Relaxed structures: P42/mnm TiO2(100) on Fm-3m PbSe(100)

4 cells of TiO2(100) on 3 of PbSe(100), with [001] along [001]; the film is strained by +3.9% and +0.5% in the plane and −2.1% along its normal. The learned potential PET-MAD placed the film on the substrate, for up to three pairs of terminations. DFT then relaxed up to 6 Å on each side of the interface, with the rest of the substrate held and the rest of the film rigid, and the same atoms of each slab alone.

The strained slab of P42/mnm TiO2(100) alone (64 O and 32 Ti atoms), relaxed in r2SCAN+rVV10:
96
Lattice="4.3452 4.3452 0 -8.6904 4.3452 0 0 0 30.72" pbc="T T F"
O -3.485 1.99 6.586
O -1.312 4.163 6.586
O -6.744 5.25 6.586
O -4.571 7.422 6.586
Ti -2.066 2.745 7.518
Ti -7.498 3.831 7.517
Ti 0.107 4.917 7.518
Ti -5.325 6.003 7.517
O -0.14 2.992 8.343
O -5.571 4.08 8.343
O 2.033 5.165 8.343
O -3.399 6.252 8.343
O 2.499 2.522 8.85
O 0.327 0.35 8.85
O -2.932 3.608 8.851
O -0.759 5.781 8.851
Ti 0.681 2.142 9.743
Ti -4.749 3.229 9.743
Ti 2.854 4.314 9.743
Ti -2.577 5.402 9.743
O -0.946 1.615 10.634
O 1.227 3.787 10.634
O -4.205 4.874 10.634
O -2.032 7.046 10.634
O -3.655 2.157 11.082
O -1.482 4.33 11.082
O -6.914 5.416 11.082
O -4.741 7.589 11.082
Ti -2.087 2.548 11.996
Ti 0.086 4.721 11.996
Ti -5.346 5.807 11.996
Ti -3.173 7.98 11.996
O -0.269 3.121 12.899
O -5.701 4.207 12.899
O 1.903 5.294 12.899
O -3.528 6.38 12.899
O 0.276 0.41 13.323
O 2.449 2.582 13.323
O -2.983 3.669 13.323
O -0.81 5.841 13.323
Ti 0.64 2.014 14.241
Ti -4.791 3.1 14.241
Ti 2.813 4.187 14.241
Ti -2.619 5.273 14.241
O -0.959 1.639 15.146
O 1.214 3.811 15.146
O -4.218 4.898 15.146
O -2.045 7.07 15.146
O -3.679 2.183 15.564
O -1.506 4.355 15.564
O -6.938 5.441 15.564
O -4.765 7.614 15.564
Ti -2.087 2.548 16.487
Ti 0.086 4.721 16.487
Ti -5.346 5.807 16.487
Ti -3.173 7.98 16.487
O -0.269 3.121 17.39
O -5.701 4.207 17.39
O 1.903 5.294 17.39
O -3.528 6.38 17.39
O 0.276 0.41 17.813
O 2.449 2.582 17.813
O -2.983 3.669 17.813
O -0.81 5.841 17.813
Ti 0.64 2.014 18.731
Ti -4.791 3.1 18.731
Ti 2.813 4.187 18.731
Ti -2.619 5.273 18.731
O -0.923 1.613 19.64
O 1.249 3.786 19.64
O -4.182 4.872 19.64
O -2.01 7.045 19.64
O -3.654 2.159 20.09
O -1.481 4.331 20.09
O -6.912 5.418 20.09
O -4.74 7.59 20.09
Ti -2.045 2.678 20.981
Ti -7.476 3.764 20.981
Ti 0.128 4.85 20.981
Ti -5.303 5.936 20.981
O -0.205 3.068 21.876
O -5.637 4.154 21.876
O 1.967 5.24 21.876
O -3.464 6.327 21.876
O -2.837 3.53 22.39
O -8.268 4.616 22.39
O -0.664 5.702 22.39
O -6.096 6.789 22.39
Ti 0.655 2.206 23.207
Ti -4.776 3.292 23.207
Ti 2.828 4.378 23.207
Ti -2.604 5.464 23.207
O -0.763 1.453 24.139
O 1.41 3.626 24.139
O -4.022 4.712 24.139
O -1.849 6.885 24.139
